Relaxed crystal structures

MgPdSn (Pnma), relaxed in r2SCAN:
{"group": "Pnma", "cell": {"a": 8.854, "b": 4.433, "c": 6.356}, "sites": [["Mg", "4c", 0.3763, 0.25, 0.2288], ["Pd", "4c", 0.1162, 0.25, -0.0057], ["Sn", "4c", 0.3661, 0.25, 0.7496]]}
